Relaxed structures: Pnma Cd2GeAs4(001) on Fm-3m SrO(100)

1 cell of Cd2GeAs4(001) on 4 of SrO(100), with [010] along [011]; the film is strained by +0.7% and −1.8% in the plane and +0.8% along its normal. The learned potential PET-MAD placed the film on the substrate, for up to three pairs of terminations. DFT then relaxed up to 6 Å on each side of the interface, with the rest of the substrate held and the rest of the film rigid, and the same atoms of each slab alone.

The interface (32 As, 16 Cd, 8 Ge, 28 O and 28 Sr atoms), relaxed in r2SCAN+rVV10:
112
Lattice="7.2816 0 0 0 7.2816 0 0 0 56" pbc="T T F"
Sr 0 0 6.786
Sr 3.64 0 6.786
Sr 0 3.641 6.786
Sr 3.64 3.641 6.786
O 1.819 1.816 6.857
O 5.46 1.816 6.857
O 1.819 5.457 6.857
O 5.46 5.457 6.857
O 3.639 0.001 9.337
O 7.28 0.001 9.337
Sr 1.821 1.822 9.336
Sr 5.462 1.822 9.336
O 3.639 3.642 9.337
O 7.28 3.642 9.337
Sr 1.821 5.463 9.336
Sr 5.462 5.463 9.336
Sr 0 0 11.917
Sr 3.641 0 11.917
O 1.82 1.82 11.917
O 5.461 1.82 11.917
Sr 0 3.641 11.917
Sr 3.641 3.641 11.917
O 1.82 5.461 11.917
O 5.461 5.461 11.917
O 0 0 14.492
O 3.641 0 14.492
Sr 1.82 1.82 14.492
Sr 5.461 1.82 14.492
O 0 3.641 14.492
O 3.641 3.641 14.492
Sr 1.82 5.461 14.492
Sr 5.461 5.461 14.492
Sr 0 0 17.066
Sr 3.641 0 17.066
O 1.82 1.82 17.066
O 5.461 1.82 17.066
Sr 0 3.641 17.066
Sr 3.641 3.641 17.066
O 1.82 5.461 17.066
O 5.461 5.461 17.066
Sr 1.821 1.83 19.631
Sr 5.462 1.829 19.636
Sr 1.821 5.463 19.648
Sr 5.462 5.463 19.646
O 0.001 3.652 19.661
O 3.642 3.652 19.661
O 0.001 7.28 19.657
O 3.642 7.28 19.657
O 1.823 1.824 22.071
O 5.463 1.822 22.101
O 5.463 5.473 22.143
Sr 0.001 0.019 22.183
Sr 3.643 0.019 22.182
Sr 0.001 3.644 22.214
Sr 3.643 3.644 22.214
O 1.822 5.476 22.166
As 0.095 1.887 25.118
As 3.566 1.887 25.118
Cd 0.088 6.739 26.17
Cd 3.574 6.741 26.171
Ge 5.472 2.612 26.445
As 1.83 2.884 26.517
As 5.471 5.014 26.927
As 1.832 6.501 28.212
As 5.468 1.348 28.558
Ge 1.829 1.595 28.631
Cd 3.908 5.104 29.218
Cd 7.042 5.085 29.202
As 3.747 2.499 29.822
As 7.193 2.486 29.828
As 3.746 6.137 31.692
As 7.227 6.085 31.686
Cd 7.155 1.411 32.274
Cd 3.818 1.484 32.286
As 5.476 4.957 32.941
Ge 1.858 5.211 32.911
As 1.827 2.847 33.463
As 5.5 1.423 34.447
Ge 5.445 6.337 34.99
As 1.827 6.593 34.956
Cd 3.514 2.789 35.625
Cd 0.173 2.86 35.636
As 3.558 5.417 36.214
As 0.078 5.468 36.215
As 0.086 1.826 38.105
As 3.563 1.777 38.104
Cd 3.507 6.427 38.694
Cd 0.167 6.499 38.688
Ge 5.452 2.698 39.323
As 1.836 2.956 39.358
As 5.495 5.063 39.871
As 1.826 6.493 40.856
As 5.485 1.317 41.372
Ge 1.869 1.575 41.405
Cd 7.153 5.047 42.041
Cd 3.813 5.124 42.037
As 7.235 2.44 42.628
As 3.756 2.494 42.628
As 3.731 6.125 44.489
As 7.215 6.113 44.475
Cd 3.851 1.432 45.075
Cd 7.113 1.414 45.086
As 5.473 4.969 45.724
Ge 1.829 5.244 45.707
As 1.837 2.863 46.12
As 5.476 1.343 47.292
As 1.832 6.516 47.827
Ge 5.472 6.238 47.853
Cd 3.67 3.142 48.049
Cd 0 3.137 48.051
As 0.078 5.492 49.184
As 3.586 5.495 49.189

The strained slab of Pnma Cd2GeAs4(001) alone (32 As, 16 Cd and 8 Ge atoms), relaxed in r2SCAN+rVV10:
56
Lattice="7.2816 0 0 0 7.2816 0 0 0 38.4" pbc="T T F"
As 0.097 1.896 7.143
As 3.565 1.897 7.143
Cd 0.044 6.825 8.297
Cd 3.62 6.827 8.298
Ge 5.472 2.651 8.462
As 1.831 2.907 8.536
As 5.471 5.036 9.009
As 1.833 6.525 10.273
As 5.47 1.386 10.582
Ge 1.831 1.622 10.663
Cd 3.897 5.117 11.273
Cd 7.056 5.097 11.256
As 3.748 2.518 11.861
As 7.195 2.505 11.866
As 7.229 6.114 13.727
As 3.748 6.167 13.733
Cd 7.157 1.441 14.315
Cd 3.821 1.514 14.327
As 5.479 4.987 14.982
Ge 1.86 5.241 14.952
As 1.829 2.877 15.504
As 5.502 1.453 16.488
Ge 5.447 6.367 17.031
As 1.829 6.623 16.997
Cd 3.516 2.818 17.666
Cd 0.175 2.89 17.677
As 3.56 5.447 18.255
As 0.08 5.498 18.256
As 3.566 1.807 20.145
As 0.089 1.856 20.146
Cd 0.169 6.529 20.729
Cd 3.509 6.457 20.735
Ge 5.455 2.728 21.364
As 1.839 2.986 21.399
As 5.497 5.093 21.913
As 1.829 6.522 22.897
As 5.487 1.347 23.413
Ge 1.872 1.605 23.446
Cd 7.156 5.077 24.082
Cd 3.815 5.154 24.078
As 3.758 2.524 24.669
As 7.237 2.47 24.669
As 7.217 6.143 26.516
As 3.733 6.155 26.53
Cd 7.115 1.444 27.127
Cd 3.853 1.462 27.116
Ge 1.831 5.274 27.748
As 5.475 4.999 27.765
As 1.839 2.893 28.161
As 5.478 1.373 29.333
Ge 5.474 6.268 29.894
As 1.834 6.545 29.868
Cd 0.003 3.167 30.092
Cd 3.672 3.172 30.09
As 0.08 5.522 31.225
As 3.588 5.525 31.23
